Relaxed structures: Pnma CaSnO3(010) on I-4 ZnIn2Se4(100)

2 cells of CaSnO3(010) on 1 of ZnIn2Se4(100), with [001] along [010]; the film is strained by +3.5% and +1.6% in the plane and −1.5% along its normal. The learned potential PET-MAD placed the film on the substrate, for up to three pairs of terminations. DFT then relaxed up to 6 Å on each side of the interface, with the rest of the substrate held and the rest of the film rigid, and the same atoms of each slab alone.

The interface (20 Ca, 16 In, 60 O, 32 Se, 20 Sn and 8 Zn atoms), relaxed in r2SCAN+rVV10:
156
Lattice="5.7044 0 0 0 11.5475 0 0 0 56" pbc="T T F"
Se 1.536 7.035 6.642
Se 4.326 10.201 6.593
In 0.022 8.534 7.958
Zn 2.514 6.176 8.551
In 3.219 11.057 8.641
Se 1.354 4.264 9.517
Se 4.468 1.53 9.639
Se 4.177 7.357 9.79
Se 1.326 9.952 9.888
Zn 0.011 0.024 11.174
In 2.836 2.9 11.158
In 5.69 5.774 11.161
Se 4.202 10.03 12.388
Se 1.624 7.292 12.51
Se 1.229 1.518 12.662
Se 4.354 4.256 12.783
In 2.852 0 14.012
Zn 2.852 5.774 14.012
In 0 8.661 14.012
Se 1.35 4.256 15.24
Se 4.476 1.518 15.362
Se 4.081 7.292 15.514
Se 1.502 10.03 15.635
Zn 0 0 16.864
In 2.852 2.887 16.864
In 0 5.774 16.864
Se 4.202 10.03 18.093
Se 1.624 7.292 18.214
Se 1.229 1.518 18.366
Se 4.354 4.256 18.487
In 2.852 0 19.716
Zn 2.852 5.774 19.716
In 0 8.661 19.716
Se 1.35 4.256 20.945
Se 4.476 1.518 21.066
Se 4.081 7.292 21.218
Se 1.502 10.03 21.34
Zn 0 0 22.568
In 2.852 2.887 22.568
In 0 5.774 22.568
Se 4.202 10.03 23.797
Se 1.624 7.292 23.918
Se 1.192 1.532 24.062
Se 4.298 4.311 24.2
In 2.75 11.457 25.347
In 5.655 8.585 25.423
Zn 2.852 5.854 25.537
Se 4.368 1.538 26.527
Se 1.211 4.468 26.714
Se 4.146 7.324 27.06
Se 1.494 9.953 27.076
Zn 0.213 0.247 27.812
In 2.823 2.897 28.083
In 0.154 5.915 28.653
Se 0.979 1.752 29.423
Se 3.676 4.762 29.576
O 0.952 7.159 30.033
O 5.694 10.683 31.587
O 4.962 2.038 31.844
O 0.202 4.974 31.887
Sn 1.439 6.596 31.85
Sn 1.046 1.127 32.001
Sn 4.148 3.89 32.004
Sn 3.946 9.95 32.06
O 2.78 8.328 32.178
O 2.602 11.338 32.427
O 2.359 2.661 32.46
O 2.955 5.509 32.568
O 0.686 7.011 33.73
O 0.512 0.739 33.939
Ca 3.886 1.388 33.89
Ca 1.26 4.175 33.885
O 4.597 9.49 33.903
Ca 1.175 9.916 33.851
O 4.63 3.685 33.977
Ca 4.016 7.088 33.98
O 2.341 8.57 35.423
O 2.869 11.436 35.435
O 2.31 2.757 35.46
O 2.847 5.674 35.453
Sn 1.15 1.046 35.842
Sn 1.184 6.873 35.799
Sn 4.011 9.747 35.849
Sn 4.01 3.94 35.855
O 0.006 5.189 36.165
O 5.168 8.015 36.21
O 5.192 2.264 36.308
O 0.002 10.891 36.281
Ca 4.082 0.787 37.773
O 1.76 1.302 37.773
Ca 1.093 3.674 37.772
O 3.414 4.191 37.773
Ca 4.082 6.561 37.773
O 1.76 7.076 37.773
Ca 1.093 9.447 37.772
O 3.414 9.965 37.773
O 5.162 2.246 39.305
O 0.011 5.134 39.304
O 5.162 8.02 39.305
O 0.011 10.908 39.304
Sn 1.162 1.071 39.715
Sn 4.013 3.959 39.715
Sn 1.162 6.845 39.715
Sn 4.013 9.732 39.715
O 2.308 2.785 40.124
O 2.865 5.67 40.128
O 2.308 8.559 40.124
O 2.865 11.444 40.128
O 0.562 0.84 41.657
Ca 3.948 1.357 41.658
O 4.612 3.728 41.657
Ca 1.226 4.243 41.657
O 0.562 6.613 41.657
Ca 3.948 7.13 41.658
O 4.612 9.502 41.657
Ca 1.226 10.017 41.657
O 2.31 2.783 43.187
O 2.867 5.672 43.188
O 2.31 8.557 43.187
O 2.867 11.446 43.188
Sn 1.162 1.072 43.599
Sn 4.013 3.96 43.6
Sn 1.162 6.846 43.599
Sn 4.013 9.733 43.6
O 5.162 2.247 44.013
O 0.013 5.134 44.01
O 5.162 8.021 44.013
O 0.013 10.908 44.01
Ca 4.077 0.774 45.513
O 1.77 1.31 45.539
Ca 1.097 3.66 45.513
O 3.404 4.198 45.539
Ca 4.077 6.547 45.513
O 1.77 7.083 45.539
Ca 1.097 9.434 45.513
O 3.404 9.972 45.539
O 5.127 2.206 47.058
O 0.047 5.093 47.058
O 5.127 7.98 47.058
O 0.047 10.867 47.058
Sn 1.186 1.088 47.485
Sn 3.988 3.976 47.486
Sn 1.186 6.862 47.485
Sn 3.988 9.749 47.486
O 2.257 2.838 47.872
O 2.916 5.724 47.874
O 2.257 8.612 47.872
O 2.916 11.497 47.874
Ca 4.194 1.426 49.169
Ca 0.981 4.313 49.17
Ca 4.194 7.2 49.169
Ca 0.981 10.086 49.17
O 0.637 0.808 49.398
O 4.537 3.697 49.402
O 0.637 6.582 49.398
O 4.537 9.47 49.402

The strained slab of Pnma CaSnO3(010) alone (20 Ca, 60 O and 20 Sn atoms), relaxed in r2SCAN+rVV10:
100
Lattice="5.7044 0 0 0 11.5475 0 0 0 32" pbc="T T F"
O 5.116 2.229 7.119
O 0.057 5.117 7.119
O 5.117 8.003 7.119
O 0.057 10.89 7.119
Sn 1.064 1.095 7.484
Sn 4.111 3.982 7.484
Sn 1.064 6.869 7.483
Sn 4.11 9.756 7.484
O 2.411 2.646 7.788
O 2.764 5.533 7.789
O 2.411 8.42 7.788
O 2.764 11.306 7.788
Ca 3.917 1.334 9.304
Ca 1.258 4.221 9.306
Ca 3.917 7.108 9.305
Ca 1.258 9.995 9.305
O 0.554 0.837 9.408
O 4.621 3.723 9.408
O 0.554 6.61 9.407
O 4.621 9.497 9.408
O 2.327 2.758 10.875
O 2.848 5.645 10.874
O 2.327 8.532 10.875
O 2.848 11.418 10.874
Sn 1.161 1.061 11.332
Sn 4.014 3.948 11.333
Sn 1.161 6.835 11.332
Sn 4.014 9.722 11.333
O 5.183 2.262 11.759
O 5.697 5.148 11.757
O 5.183 8.035 11.758
O 5.697 10.922 11.758
Ca 4.082 0.786 13.261
O 1.76 1.301 13.261
Ca 1.093 3.672 13.26
O 3.414 4.19 13.261
Ca 4.082 6.56 13.261
O 1.76 7.075 13.261
Ca 1.093 9.446 13.26
O 3.414 9.964 13.261
O 5.162 2.245 14.793
O 0.011 5.133 14.792
O 5.162 8.019 14.793
O 0.011 10.906 14.792
Sn 1.162 1.07 15.204
Sn 4.013 3.957 15.203
Sn 1.162 6.844 15.204
Sn 4.013 9.731 15.203
O 2.309 2.784 15.612
O 2.865 5.669 15.616
O 2.309 8.558 15.612
O 2.865 11.443 15.616
O 0.562 0.838 17.145
Ca 3.949 1.356 17.146
O 4.613 3.727 17.145
Ca 1.226 4.242 17.146
O 0.562 6.612 17.145
Ca 3.949 7.129 17.146
O 4.613 9.5 17.145
Ca 1.226 10.016 17.146
O 2.311 2.782 18.675
O 2.868 5.671 18.676
O 2.311 8.556 18.675
O 2.868 11.445 18.676
Sn 1.162 1.071 19.088
Sn 4.013 3.958 19.088
Sn 1.162 6.845 19.088
Sn 4.013 9.732 19.088
O 5.163 2.246 19.501
O 0.013 5.133 19.498
O 5.163 8.02 19.501
O 0.013 10.906 19.498
Ca 4.077 0.772 21.001
O 1.77 1.308 21.027
Ca 1.097 3.659 21.001
O 3.405 4.197 21.027
Ca 4.077 6.546 21.001
O 1.77 7.082 21.027
Ca 1.097 9.433 21.001
O 3.405 9.971 21.027
O 5.128 2.205 22.547
O 0.047 5.092 22.546
O 5.128 7.979 22.547
O 0.047 10.866 22.546
Sn 1.187 1.087 22.973
Sn 3.988 3.974 22.974
Sn 1.187 6.861 22.973
Sn 3.988 9.748 22.974
O 2.258 2.837 23.36
O 2.916 5.722 23.362
O 2.258 8.611 23.36
O 2.916 11.496 23.362
Ca 4.194 1.425 24.657
Ca 0.982 4.312 24.658
Ca 4.194 7.199 24.657
Ca 0.982 10.085 24.658
O 0.637 0.807 24.886
O 4.537 3.695 24.89
O 0.637 6.581 24.886
O 4.537 9.469 24.89

The interface (20 Ca, 16 In, 60 O, 32 Se, 20 Sn and 8 Zn atoms), relaxed in r2SCAN+rVV10:
156
Lattice="5.7044 0 0 0 11.5475 0 0 0 57.6" pbc="T T F"
Se 4.326 10.201 7.129
Se 1.536 7.035 7.178
In 0.022 8.534 8.494
Zn 2.514 6.176 9.087
In 3.219 11.057 9.177
Se 1.354 4.264 10.053
Se 4.468 1.53 10.175
Se 4.177 7.357 10.326
Se 1.326 9.952 10.424
Zn 0.011 0.024 11.711
In 2.836 2.9 11.694
In 5.69 5.774 11.697
Se 4.202 10.03 12.924
Se 1.624 7.292 13.046
Se 1.229 1.518 13.198
Se 4.354 4.256 13.319
In 2.852 0 14.548
Zn 2.852 5.774 14.548
In 0 8.661 14.548
Se 1.35 4.256 15.777
Se 4.476 1.518 15.898
Se 4.081 7.292 16.05
Se 1.502 10.03 16.171
Zn 0 0 17.4
In 2.852 2.887 17.4
In 0 5.774 17.4
Se 4.202 10.03 18.629
Se 1.624 7.292 18.75
Se 1.229 1.518 18.902
Se 4.354 4.256 19.024
In 2.852 0 20.252
Zn 2.852 5.774 20.252
In 0 8.661 20.252
Se 1.35 4.256 21.481
Se 4.476 1.518 21.602
Se 4.081 7.292 21.754
Se 1.502 10.03 21.876
Zn 0 0 23.105
In 2.852 2.887 23.105
In 0 5.774 23.105
Se 4.202 10.03 24.333
Se 1.624 7.292 24.455
Se 1.229 1.501 24.606
Se 4.361 4.269 24.725
Zn 2.841 5.803 25.952
In 0.011 8.672 25.953
In 2.866 11.54 25.965
Se 1.601 4.136 27.231
Se 4.35 1.572 27.358
Se 4.105 7.312 27.471
Se 1.502 10.021 27.616
In 5.369 5.244 28.389
Zn 0.297 0.358 28.555
In 2.867 2.752 29.28
Se 1.202 1.29 30.488
Se 4.273 4.494 30.509
O 4.774 0.395 32.689
O 3.046 3.343 32.675
O 4.809 6.268 32.697
O 2.99 9.082 32.69
Ca 5.229 2.656 32.872
Ca 2.64 5.633 32.949
Ca 5.145 8.52 32.939
Ca 2.619 11.349 32.87
O 1.364 1.318 34.183
O 0.753 4.206 34.173
O 1.378 7.082 34.238
O 0.732 9.971 34.222
Sn 5.343 0.157 34.598
Sn 2.472 3.046 34.586
Sn 5.362 5.936 34.602
Sn 2.455 8.828 34.607
O 4.215 1.923 35.023
O 3.604 4.815 35.024
O 4.212 7.696 35.04
O 3.601 10.573 35.043
O 1.881 2.827 36.537
O 0.237 5.7 36.547
O 0.234 11.497 36.545
Ca 2.545 0.477 36.567
Ca 5.272 3.357 36.568
Ca 2.546 6.254 36.571
O 1.87 8.6 36.553
Ca 5.266 9.143 36.574
O 4.183 1.89 38.07
O 3.629 4.777 38.072
O 4.183 7.663 38.07
O 3.629 10.551 38.072
Sn 5.334 0.179 38.482
Sn 2.48 3.065 38.481
Sn 5.334 5.953 38.482
Sn 2.48 8.839 38.481
O 1.332 1.353 38.894
O 0.776 4.238 38.89
O 1.332 7.127 38.894
O 0.776 10.012 38.89
O 4.733 0.41 40.423
Ca 5.398 2.78 40.424
O 3.08 3.296 40.424
Ca 2.416 5.667 40.424
O 4.733 6.184 40.423
Ca 5.398 8.554 40.424
O 3.08 9.07 40.424
Ca 2.416 11.441 40.424
O 1.335 1.352 41.954
O 0.777 4.24 41.953
O 1.335 7.125 41.954
O 0.777 10.014 41.953
Sn 5.334 0.178 42.366
Sn 2.48 3.064 42.366
Sn 5.334 5.952 42.366
Sn 2.48 8.838 42.366
O 4.185 1.89 42.777
O 3.63 4.777 42.779
O 4.185 7.664 42.777
O 3.63 10.55 42.779
Ca 2.549 0.463 44.309
O 1.881 2.832 44.309
Ca 5.265 3.35 44.308
O 0.227 5.721 44.309
Ca 2.549 6.237 44.309
O 1.881 8.606 44.309
Ca 5.265 9.124 44.308
O 0.227 11.495 44.309
O 4.183 1.89 45.84
O 3.629 4.777 45.841
O 4.183 7.663 45.84
O 3.629 10.551 45.841
Sn 5.334 0.184 46.246
Sn 2.479 3.072 46.248
Sn 5.334 5.958 46.246
Sn 2.479 8.845 46.248
O 1.329 1.361 46.691
O 0.777 4.247 46.688
O 1.329 7.135 46.691
O 0.777 10.021 46.688
O 4.733 0.411 48.172
O 3.082 3.301 48.171
O 4.733 6.185 48.172
O 3.082 9.075 48.171
Ca 5.413 2.798 48.271
Ca 2.401 5.687 48.272
Ca 5.413 8.571 48.271
Ca 2.401 11.461 48.272
O 1.236 1.477 49.781
O 0.875 4.367 49.779
O 1.236 7.251 49.781
O 0.875 10.141 49.779
Sn 5.241 0.145 50.102
Sn 2.572 3.032 50.1
Sn 5.241 5.919 50.102
Sn 2.572 8.806 50.1
O 4.231 1.9 50.459
O 3.579 4.788 50.464
O 4.231 7.674 50.459
O 3.579 10.561 50.464

The strained slab of Pnma CaSnO3(010) alone (20 Ca, 60 O and 20 Sn atoms), relaxed in r2SCAN+rVV10:
100
Lattice="5.7044 0 0 0 11.5475 0 0 0 32" pbc="T T F"
O 4.81 0.451 7.115
O 3.019 3.338 7.115
O 4.809 6.226 7.115
O 3.018 9.113 7.115
Ca 5.162 2.71 7.352
Ca 2.667 5.597 7.351
Ca 5.16 8.485 7.351
Ca 2.667 11.371 7.351
O 1.388 1.306 8.638
O 0.736 4.193 8.638
O 1.389 7.079 8.638
O 0.735 9.966 8.639
Sn 5.364 0.165 9.023
Sn 2.465 3.051 9.023
Sn 5.364 5.939 9.023
Sn 2.464 8.825 9.023
O 4.222 1.929 9.458
O 3.607 4.816 9.459
O 4.222 7.704 9.458
O 3.606 10.59 9.459
Ca 2.553 0.483 10.996
O 1.882 2.83 10.973
Ca 5.276 3.371 10.996
O 0.241 5.719 10.974
Ca 2.553 6.257 10.995
O 1.882 8.604 10.974
Ca 5.276 9.144 10.996
O 0.241 11.492 10.974
O 4.19 1.895 12.498
O 3.636 4.783 12.5
O 4.19 7.669 12.498
O 3.636 10.556 12.5
Sn 5.341 0.184 12.91
Sn 2.487 3.07 12.91
Sn 5.341 5.958 12.91
Sn 2.487 8.844 12.91
O 1.339 1.359 13.322
O 0.783 4.244 13.318
O 1.339 7.132 13.322
O 0.783 10.017 13.318
O 4.74 0.415 14.852
Ca 5.405 2.785 14.852
O 3.087 3.301 14.852
Ca 2.422 5.672 14.853
O 4.74 6.189 14.852
Ca 5.405 8.559 14.852
O 3.087 9.075 14.852
Ca 2.422 11.446 14.853
O 1.342 1.357 16.383
O 0.784 4.245 16.382
O 1.342 7.131 16.383
O 0.784 10.019 16.382
Sn 5.341 0.183 16.794
Sn 2.487 3.069 16.794
Sn 5.341 5.957 16.794
Sn 2.487 8.843 16.794
O 4.192 1.895 17.205
O 3.637 4.782 17.208
O 4.192 7.669 17.205
O 3.637 10.556 17.208
Ca 2.556 0.468 18.737
O 1.888 2.837 18.737
Ca 5.272 3.355 18.737
O 0.234 5.727 18.738
Ca 2.556 6.242 18.737
O 1.888 8.611 18.737
Ca 5.272 9.129 18.737
O 0.234 11.501 18.738
O 4.19 1.895 20.268
O 3.636 4.783 20.27
O 4.19 7.669 20.268
O 3.636 10.556 20.27
Sn 5.341 0.19 20.675
Sn 2.486 3.077 20.676
Sn 5.341 5.963 20.675
Sn 2.486 8.851 20.676
O 1.337 1.367 21.12
O 0.784 4.253 21.116
O 1.337 7.14 21.12
O 0.784 10.026 21.116
O 4.74 0.416 22.6
O 3.089 3.306 22.6
O 4.74 6.19 22.6
O 3.089 9.08 22.6
Ca 5.42 2.803 22.7
Ca 2.408 5.692 22.701
Ca 5.42 8.577 22.7
Ca 2.408 11.466 22.701
O 1.243 1.483 24.209
O 0.882 4.373 24.207
O 1.243 7.256 24.209
O 0.882 10.146 24.207
Sn 5.248 0.15 24.531
Sn 2.579 3.037 24.529
Sn 5.248 5.924 24.531
Sn 2.579 8.811 24.529
O 4.237 1.905 24.888
O 3.586 4.793 24.892
O 4.237 7.679 24.888
O 3.586 10.567 24.892
